Relaxed structures from a DFT study of a free-standing (101) film of 6 cation layers cut from rutile (P42/mnm) SnO2; with 1 × (3 O replaced by 2 N) on each face per 27 Å² cell

They can include metastable forms, forms that only their symmetry keeps from distorting, and reference structures, such as a clean host or a free molecule. Many lattices were held, and may come from another functional. Learned potentials proposed many of the starting structures, and made any amorphous part.

A film (4 N, 18 O and 12 Sn atoms), relaxed in r2SCAN+rVV10:
34
Lattice="4.7479 0 0 0 5.7259 0 0 0 29.1" pbc="T T F"
O 3.457 0.437 6.993
Sn 4.498 1.549 8.343
Sn 2.675 4.882 8.356
O 1.487 2.415 8.55
O 0.807 5.349 8.673
N 3.697 3.389 9.405
N 3.378 0.524 9.78
Sn 2.322 2.128 10.507
Sn 4.735 4.912 10.605
O 0.908 0.946 11.37
O 1.473 3.813 11.363
O 3.313 2.308 12.367
O 3.853 5.099 12.465
Sn 4.736 1.08 13.204
Sn 2.384 3.916 13.247
O 0.921 2.726 14.04
O 1.465 5.607 14.002
O 3.821 1.208 15.06
O 3.277 4.053 15.098
Sn 2.358 0.018 15.853
Sn 0.007 2.854 15.896
O 0.89 4.561 16.635
O 1.43 1.626 16.733
O 3.27 0.12 17.737
O 3.834 2.988 17.73
Sn 0.007 4.747 18.495
Sn 2.421 1.805 18.593
N 1.365 3.409 19.32
N 1.046 0.545 19.696
O 3.936 4.31 20.427
O 3.256 1.519 20.55
Sn 2.067 4.777 20.744
Sn 0.245 2.385 20.757
O 1.286 3.496 22.107

A film (4 N, 18 O and 12 Sn atoms), relaxed in r2SCAN+rVV10:
34
Lattice="4.7479 0 0 0 5.7259 0 0 0 29" pbc="T T F"
O 3.657 3.308 6.999
Sn 4.438 2.026 8.362
Sn 2.616 4.418 8.35
O 0.88 5.284 8.558
O 1.559 2.492 8.679
N 3.417 0.532 9.411
N 3.735 3.394 9.786
Sn 0.045 4.997 10.513
Sn 2.379 2.053 10.61
O 0.895 0.954 11.372
O 1.455 3.811 11.376
O 3.8 5.178 12.371
O 3.266 2.244 12.468
Sn 2.377 3.949 13.206
Sn 4.728 1.057 13.256
O 0.911 2.742 14.016
O 1.444 5.591 14.046
O 3.828 1.203 15.103
O 3.296 4.075 15.055
Sn 0.014 2.894 15.859
Sn 2.369 5.711 15.901
O 1.448 1.668 16.662
O 0.928 4.515 16.736
O 3.292 0.133 17.741
O 3.842 2.995 17.71
Sn 2.352 1.901 18.477
Sn 4.687 4.663 18.62
O 1.032 0.525 19.324
N 1.393 3.427 19.563
O 3.3 1.315 20.226
Sn 0.141 2.337 20.843
N 3.991 4.327 20.769
Sn 2.169 5.369 20.859
O 1.117 1.014 22.001

A film (4 N, 18 O and 12 Sn atoms), relaxed in r2SCAN+rVV10:
34
Lattice="4.7479 0 0 0 5.7259 0 0 0 28.9" pbc="T T F"
O 3.622 2.921 7.003
Sn 2.571 4.293 8.146
Sn 4.599 1.599 8.16
N 0.749 5.334 8.235
O 1.439 2.62 8.779
N 3.348 0.51 9.44
O 3.706 3.413 9.681
Sn 0.052 5 10.385
Sn 2.387 2.034 10.528
O 0.901 0.938 11.299
O 1.443 3.799 11.265
O 3.297 2.272 12.34
O 3.808 5.15 12.266
Sn 4.724 1.041 13.15
Sn 2.369 3.951 13.1
O 0.921 2.726 13.911
O 1.441 5.584 13.95
O 3.299 4.071 14.949
O 3.819 1.203 14.988
Sn 0.015 2.888 15.75
Sn 2.37 5.703 15.8
O 1.443 1.657 16.56
O 0.931 4.505 16.634
O 3.297 0.13 17.635
O 3.838 2.99 17.601
Sn 2.352 1.895 18.372
Sn 4.687 4.655 18.515
O 1.034 0.516 19.219
N 1.391 3.419 19.46
O 3.3 1.308 20.121
Sn 0.14 2.33 20.74
N 3.99 4.32 20.665
Sn 2.168 5.362 20.754
O 1.117 1.007 21.897
